Relaxed structures: F-43m CdSe(111)A on R-3c Cr2O3(0001)

4 cells of CdSe(111)A on 3 of Cr2O3(0001), with [01-1] along [10-10]; the film is strained by −0.9% and −0.9% in the plane and +0.9% along its normal. The learned potential PET-MAD placed the film on the substrate, for up to three pairs of terminations. DFT then relaxed up to 6 Å on each side of the interface, with the rest of the substrate held and the rest of the film rigid, and the same atoms of each slab alone.

The interface (28 Cd, 48 Cr, 72 O and 28 Se atoms), relaxed in r2SCAN+rVV10:
176
Lattice="0 8.5616 0 -7.4145 -4.2808 0 0 0 56" pbc="T T F"
Cr -2.473 -1.426 7.27
Cr -4.945 2.854 7.27
Cr -0.002 2.854 7.27
O -5.656 -1.366 7.428
O -3.406 0.067 7.429
O -5.771 1.299 7.429
O -0.827 1.299 7.429
O -3.185 2.915 7.428
O -5.878 4.348 7.429
O -0.935 4.348 7.429
O -3.299 5.579 7.429
O -0.713 7.196 7.428
Cr -4.944 -2.854 8.338
Cr -2.472 1.427 8.338
Cr -0.001 5.707 8.338
Cr -4.944 0 8.685
Cr -0.001 0 8.685
Cr -2.472 4.281 8.685
O -6.471 -2.86 9.686
O -4.184 -1.527 9.686
O -6.646 0.105 9.685
O -1.703 0.105 9.685
O -3.999 1.421 9.686
O -6.655 2.754 9.686
O -1.712 2.754 9.686
O -4.175 4.386 9.685
O -1.528 5.701 9.686
Cr -2.472 -1.427 10.537
Cr -4.944 2.854 10.537
Cr -0.001 2.854 10.537
Cr -4.943 -2.853 11.115
Cr -2.472 1.427 11.115
Cr 0 5.708 11.115
O -5.894 -1.427 11.956
O -3.232 -0.11 11.956
O -5.703 1.537 11.956
O -0.76 1.537 11.956
O -3.422 2.854 11.956
O -5.703 4.171 11.956
O -0.76 4.171 11.956
O -3.232 5.818 11.956
O -0.951 7.135 11.956
Cr -4.943 0 12.904
Cr 0 0 12.904
Cr -2.471 4.281 12.904
Cr -2.471 -1.427 13.278
Cr -4.943 2.854 13.278
Cr 0 2.854 13.278
O -6.654 -2.964 14.226
O -4.183 -1.317 14.226
O -6.463 0 14.226
O -1.52 0 14.226
O -4.183 1.317 14.226
O -6.654 2.964 14.226
O -1.711 2.964 14.226
O -3.992 4.281 14.226
O -1.711 5.598 14.226
Cr -4.943 -2.854 15.175
Cr -2.471 1.427 15.175
Cr 0 5.708 15.175
Cr -4.943 0 15.549
Cr 0 0 15.549
Cr -2.471 4.281 15.549
O -5.703 -1.537 16.497
O -3.232 0.11 16.497
O -5.894 1.427 16.497
O -0.951 1.427 16.497
O -3.232 2.744 16.497
O -5.703 4.391 16.497
O -0.76 4.391 16.497
O -3.422 5.708 16.497
O -0.76 7.024 16.497
Cr -2.471 -1.427 17.446
Cr -4.943 2.854 17.446
Cr 0 2.854 17.446
Cr -4.943 -2.854 17.82
Cr -2.471 1.427 17.82
Cr 0 5.708 17.82
O -6.654 -2.744 18.768
O -3.992 -1.427 18.768
O -6.654 -0.11 18.768
O -1.711 -0.11 18.768
O -4.183 1.537 18.768
O -6.463 2.854 18.768
O -1.52 2.854 18.768
O -4.183 4.171 18.768
O -1.711 5.818 18.768
Cr -4.945 -0.003 19.702
Cr -0.007 0.007 19.711
Cr -2.474 4.279 19.719
Cr -2.476 -1.43 20.081
Cr -4.955 2.855 20.079
Cr -0.005 2.856 20.087
O -5.696 -1.35 21.014
O -3.39 0.02 21.009
O -5.739 1.325 20.991
O -0.792 1.332 21.025
O -3.247 2.943 21.032
O -5.891 4.303 21.016
O -0.967 4.281 21.047
O -0.776 7.234 21.032
O -3.262 5.597 21.057
Cr -0.003 5.719 22.042
Cr -2.487 1.438 22.055
Cr -4.969 5.691 22.059
Cr -4.927 0.023 22.254
Cr 0 0.007 22.292
Cr -2.523 4.249 22.32
O -6.561 0.155 23.194
O -6.631 2.802 23.184
O -6.55 -2.832 23.293
O -4.247 -1.492 23.276
O -1.696 0.071 23.287
O -4.046 1.403 23.26
O -1.7 2.763 23.301
O -4.195 4.345 23.365
O -1.568 5.609 23.36
Cr -7.397 -1.272 23.847
Cr -2.53 7.081 23.819
Cr -4.998 2.78 24.015
Cd -5.376 -2.796 25.398
Cd -1.829 0.971 25.454
Cd -1.784 4.703 25.751
Se -7.098 3.951 26.143
Se -6.728 -0.232 26.152
Se -3.521 2.711 26.213
Se -3.187 -1.715 26.34
Cd -7.316 -0.396 28.719
Cd -7.348 4.113 28.737
Cd -3.779 2.102 28.79
Cd -3.478 6.366 28.997
Se -4.869 -0.097 29.715
Se -1.278 1.898 29.695
Se -4.892 4.283 29.729
Se -0.982 6.157 29.704
Cd -4.843 -0.138 32.348
Cd -1.136 2.002 32.348
Cd -4.843 4.142 32.348
Cd -1.136 6.283 32.348
Se -6.079 -2.278 33.263
Se -2.372 -0.138 33.263
Se -6.079 2.002 33.263
Se -2.372 4.143 33.263
Cd -6.079 -2.279 35.907
Cd -2.372 -0.138 35.907
Cd -6.079 2.002 35.907
Cd -2.372 4.142 35.907
Se -7.315 -0.138 36.822
Se -3.608 2.002 36.822
Se -7.315 4.143 36.822
Se -3.608 6.283 36.822
Cd -7.315 -0.138 39.465
Cd -3.607 2.002 39.465
Cd -7.315 4.142 39.465
Cd -3.607 6.283 39.465
Se -4.843 -0.138 40.381
Se -1.136 2.003 40.381
Se -4.843 4.143 40.381
Se -1.136 6.283 40.381
Cd -4.843 -0.138 43.024
Cd -1.136 2.002 43.024
Cd -4.843 4.142 43.024
Cd -1.136 6.283 43.024
Se -2.372 4.143 43.566
Se -6.081 -2.283 44.031
Se -2.369 -0.138 44.027
Se -6.081 2.005 44.027
Cd -2.367 4.123 46.054
Cd -6.154 -2.436 46.741
Cd -2.208 -0.145 46.736
Cd -6.16 2.129 46.738
Se -3.543 2.105 47.502
Se -0.022 4.128 47.495
Se -3.539 6.16 47.497
Se -7.315 4.128 47.903
Cd -2.367 4.138 48.81

The strained slab of F-43m CdSe(111)A alone (28 Cd and 28 Se atoms), relaxed in r2SCAN+rVV10:
56
Lattice="0 8.5616 0 -7.4145 -4.2808 0 0 0 35.84" pbc="T T F"
Cd -6.323 -2.267 6.549
Cd -2.326 0.025 6.549
Cd -2.308 3.973 6.549
Se -7.209 0.127 6.599
Se -3.927 2.004 6.596
Se -7.225 3.91 6.595
Se -3.653 6.281 6.623
Cd -7.343 -0.109 9.243
Cd -3.682 2.004 9.241
Cd -7.344 4.119 9.239
Cd -3.652 6.283 9.297
Se -4.884 -0.137 10.203
Se -1.179 2.007 10.158
Se -4.886 4.147 10.203
Se -1.181 6.288 10.203
Cd -4.885 -0.134 12.831
Cd -1.177 2.007 12.831
Cd -4.885 4.147 12.831
Cd -1.177 6.287 12.831
Se -6.12 -2.274 13.746
Se -2.413 -0.133 13.746
Se -6.12 2.007 13.746
Se -2.413 4.148 13.746
Cd -6.12 -2.274 16.39
Cd -2.413 -0.134 16.39
Cd -6.12 2.007 16.39
Cd -2.413 4.147 16.39
Se -7.356 -0.133 17.305
Se -3.649 2.007 17.305
Se -7.356 4.148 17.305
Se -3.649 6.288 17.305
Cd -7.356 -0.134 19.949
Cd -3.649 2.007 19.949
Cd -7.356 4.147 19.949
Cd -3.649 6.288 19.949
Se -4.885 -0.133 20.864
Se -1.177 2.007 20.864
Se -4.885 4.148 20.864
Se -1.177 6.288 20.864
Cd -4.885 -0.134 23.508
Cd -1.177 2.007 23.508
Cd -4.885 4.147 23.508
Cd -1.177 6.287 23.508
Se -2.413 4.148 24.049
Se -6.122 -2.279 24.514
Se -2.41 -0.133 24.511
Se -6.122 2.009 24.51
Cd -2.408 4.127 26.537
Cd -6.196 -2.431 27.224
Cd -2.249 -0.14 27.219
Cd -6.202 2.134 27.221
Se -3.584 2.11 27.985
Se -0.064 4.133 27.979
Se -3.58 6.165 27.98
Se -7.356 4.132 28.386
Cd -2.409 4.143 29.293

The interface (28 Cd, 48 Cr, 72 O and 28 Se atoms), relaxed in r2SCAN+rVV10:
176
Lattice="0 8.5616 0 -7.4145 -4.2808 0 0 0 56" pbc="T T F"
Cr -2.473 -1.426 6.623
Cr -4.945 2.854 6.623
Cr -0.002 2.854 6.623
O -5.656 -1.366 6.781
O -3.406 0.067 6.782
O -5.771 1.299 6.782
O -0.827 1.299 6.782
O -3.185 2.915 6.781
O -5.878 4.348 6.782
O -0.935 4.348 6.782
O -3.299 5.579 6.782
O -0.713 7.196 6.781
Cr -4.944 -2.854 7.691
Cr -2.472 1.427 7.691
Cr -0.001 5.707 7.691
Cr -4.944 0 8.038
Cr -0.001 0 8.038
Cr -2.472 4.281 8.038
O -6.471 -2.86 9.039
O -4.184 -1.527 9.039
O -6.646 0.105 9.038
O -1.703 0.105 9.038
O -3.999 1.421 9.039
O -6.655 2.754 9.039
O -1.712 2.754 9.039
O -4.175 4.386 9.038
O -1.528 5.701 9.039
Cr -2.472 -1.427 9.89
Cr -4.944 2.854 9.89
Cr -0.001 2.854 9.89
Cr -4.943 -2.853 10.468
Cr -2.472 1.427 10.468
Cr 0 5.708 10.468
O -5.894 -1.427 11.309
O -3.232 -0.11 11.309
O -5.703 1.537 11.309
O -0.76 1.537 11.309
O -3.422 2.854 11.309
O -5.703 4.171 11.309
O -0.76 4.171 11.309
O -3.232 5.818 11.309
O -0.951 7.135 11.309
Cr -4.943 0 12.257
Cr 0 0 12.257
Cr -2.471 4.281 12.257
Cr -2.471 -1.427 12.631
Cr -4.943 2.854 12.631
Cr 0 2.854 12.631
O -6.654 -2.964 13.58
O -4.183 -1.317 13.58
O -6.463 0 13.58
O -1.52 0 13.58
O -4.183 1.317 13.58
O -6.654 2.964 13.58
O -1.711 2.964 13.58
O -3.992 4.281 13.58
O -1.711 5.598 13.58
Cr -4.943 -2.854 14.528
Cr -2.471 1.427 14.528
Cr 0 5.708 14.528
Cr -4.943 0 14.902
Cr 0 0 14.902
Cr -2.471 4.281 14.902
O -5.703 -1.537 15.851
O -3.232 0.11 15.851
O -5.894 1.427 15.851
O -0.951 1.427 15.851
O -3.232 2.744 15.851
O -5.703 4.391 15.851
O -0.76 4.391 15.851
O -3.422 5.708 15.851
O -0.76 7.024 15.851
Cr -2.471 -1.427 16.799
Cr -4.943 2.854 16.799
Cr 0 2.854 16.799
Cr -4.943 -2.854 17.173
Cr -2.471 1.427 17.173
Cr 0 5.708 17.173
O -6.654 -2.744 18.121
O -3.992 -1.427 18.121
O -6.654 -0.11 18.121
O -1.711 -0.11 18.121
O -4.183 1.537 18.121
O -6.463 2.854 18.121
O -1.52 2.854 18.121
O -4.183 4.171 18.121
O -1.711 5.818 18.121
Cr -4.942 0 19.064
Cr -2.471 4.281 19.064
Cr 0.001 8.561 19.064
Cr -7.414 -1.427 19.434
Cr -2.47 -1.427 19.431
Cr -4.942 2.853 19.433
O -5.693 -1.344 20.372
O -3.398 0.012 20.377
O -5.724 1.328 20.381
O -0.785 1.322 20.375
O -3.231 2.939 20.38
O -5.871 4.293 20.38
O -0.931 4.3 20.375
O -3.251 5.611 20.378
O -0.759 7.218 20.38
Cr -2.472 1.421 21.419
Cr -4.935 5.708 21.419
Cr -0.001 5.709 21.422
Cr -4.936 -0.003 21.635
Cr -2.472 4.285 21.636
Cr 0 8.558 21.637
O -6.51 -2.878 22.593
O -4.192 -1.482 22.643
O -6.598 0.075 22.594
O -1.652 0.095 22.645
O -4.031 1.385 22.648
O -6.665 2.798 22.65
O -1.715 2.801 22.595
O -4.126 4.375 22.649
O -1.559 5.666 22.645
Cr -4.939 2.853 23.112
Cr -0.006 2.852 23.086
Cr -2.467 7.134 23.101
Se -0.13 2.909 25.463
Cd -6.354 -3.402 26.877
Cd -6.368 0.637 26.912
Cd -2.475 2.878 26.859
Se -5.068 2.894 27.493
Cd -2.556 -1.381 27.823
Se -5.07 -1.391 28.063
Se -1.319 0.796 28.081
Se -1.349 4.982 28.077
Cd -5.05 2.885 30.405
Cd -5.051 -1.396 30.692
Cd -1.341 0.746 30.705
Cd -1.34 5.024 30.701
Se -3.815 0.743 31.526
Se -0.107 2.883 31.526
Se -3.815 5.024 31.526
Se -0.107 7.164 31.526
Cd -3.815 0.743 34.169
Cd -0.108 2.883 34.169
Cd -3.815 5.023 34.169
Cd -0.108 7.164 34.169
Se -6.286 -3.538 35.084
Se -2.579 -1.397 35.084
Se -6.286 0.743 35.084
Se -2.579 2.883 35.084
Cd -6.286 -3.538 37.728
Cd -2.579 -1.398 37.728
Cd -6.286 0.743 37.728
Cd -2.579 2.883 37.728
Se -5.05 -1.397 38.643
Se -1.343 0.743 38.643
Se -5.05 2.883 38.643
Se -1.343 5.024 38.643
Cd -5.051 -1.398 41.287
Cd -1.343 0.743 41.287
Cd -5.051 2.883 41.287
Cd -1.343 5.023 41.287
Se -3.815 0.743 42.202
Se -0.107 2.883 42.202
Se -3.815 5.024 42.202
Se -0.107 7.164 42.202
Cd -3.819 0.741 44.836
Cd -0.106 2.866 44.846
Cd -3.836 5.023 44.846
Cd -0.105 7.172 44.846
Se -6.292 -3.542 45.729
Se -2.578 -1.41 45.77
Se -6.303 0.738 45.77
Se -2.579 2.892 45.772
Cd -6.289 -3.541 48.381
Cd -2.829 -0.987 48.36
Cd -5.81 0.74 48.36
Cd -2.824 2.463 48.362
Se -5.088 -1.453 49.481
Se -1.288 0.735 49.474
Se -5.085 2.931 49.475

The strained slab of F-43m CdSe(111)A alone (28 Cd and 28 Se atoms), relaxed in r2SCAN+rVV10:
56
Lattice="0 8.5616 0 -7.4145 -4.2808 0 0 0 38.4" pbc="T T F"
Se -0.103 2.89 7.076
Cd -6.402 -3.317 8.664
Cd -6.4 0.536 8.665
Cd -2.33 2.89 8.663
Se -5.047 2.889 9.309
Cd -2.57 -1.394 9.743
Se -1.321 0.781 9.949
Se -5.077 -1.391 9.951
Se -1.317 4.996 9.951
Cd -5.048 2.882 12.151
Cd -5.048 -1.397 12.56
Cd -1.339 0.745 12.558
Cd -1.339 5.023 12.56
Se -3.812 0.744 13.369
Se -0.105 2.884 13.369
Se -3.812 5.025 13.369
Se -0.105 7.165 13.369
Cd -3.812 0.743 16.012
Cd -0.105 2.884 16.012
Cd -3.812 5.024 16.012
Cd -0.105 7.165 16.012
Se -6.284 -3.537 16.928
Se -2.576 -1.397 16.928
Se -6.284 0.744 16.928
Se -2.576 2.884 16.928
Cd -6.284 -3.537 19.571
Cd -2.577 -1.397 19.571
Cd -6.284 0.743 19.571
Cd -2.577 2.884 19.571
Se -5.048 -1.397 20.487
Se -1.341 0.744 20.487
Se -5.048 2.884 20.487
Se -1.341 5.025 20.487
Cd -5.048 -1.397 23.13
Cd -1.341 0.743 23.13
Cd -5.048 2.884 23.13
Cd -1.341 5.024 23.13
Se -3.812 0.744 24.046
Se -0.105 2.884 24.046
Se -3.812 5.025 24.046
Se -0.105 7.165 24.046
Cd -3.817 0.742 26.68
Cd -0.103 2.866 26.689
Cd -3.833 5.024 26.69
Cd -0.102 7.173 26.689
Se -6.29 -3.541 27.572
Se -2.576 -1.409 27.613
Se -6.301 0.739 27.614
Se -2.577 2.893 27.616
Cd -6.287 -3.541 30.224
Cd -2.827 -0.987 30.204
Cd -5.808 0.74 30.204
Cd -2.821 2.464 30.206
Se -5.086 -1.452 31.324
Se -1.285 0.736 31.318
Se -5.082 2.932 31.319
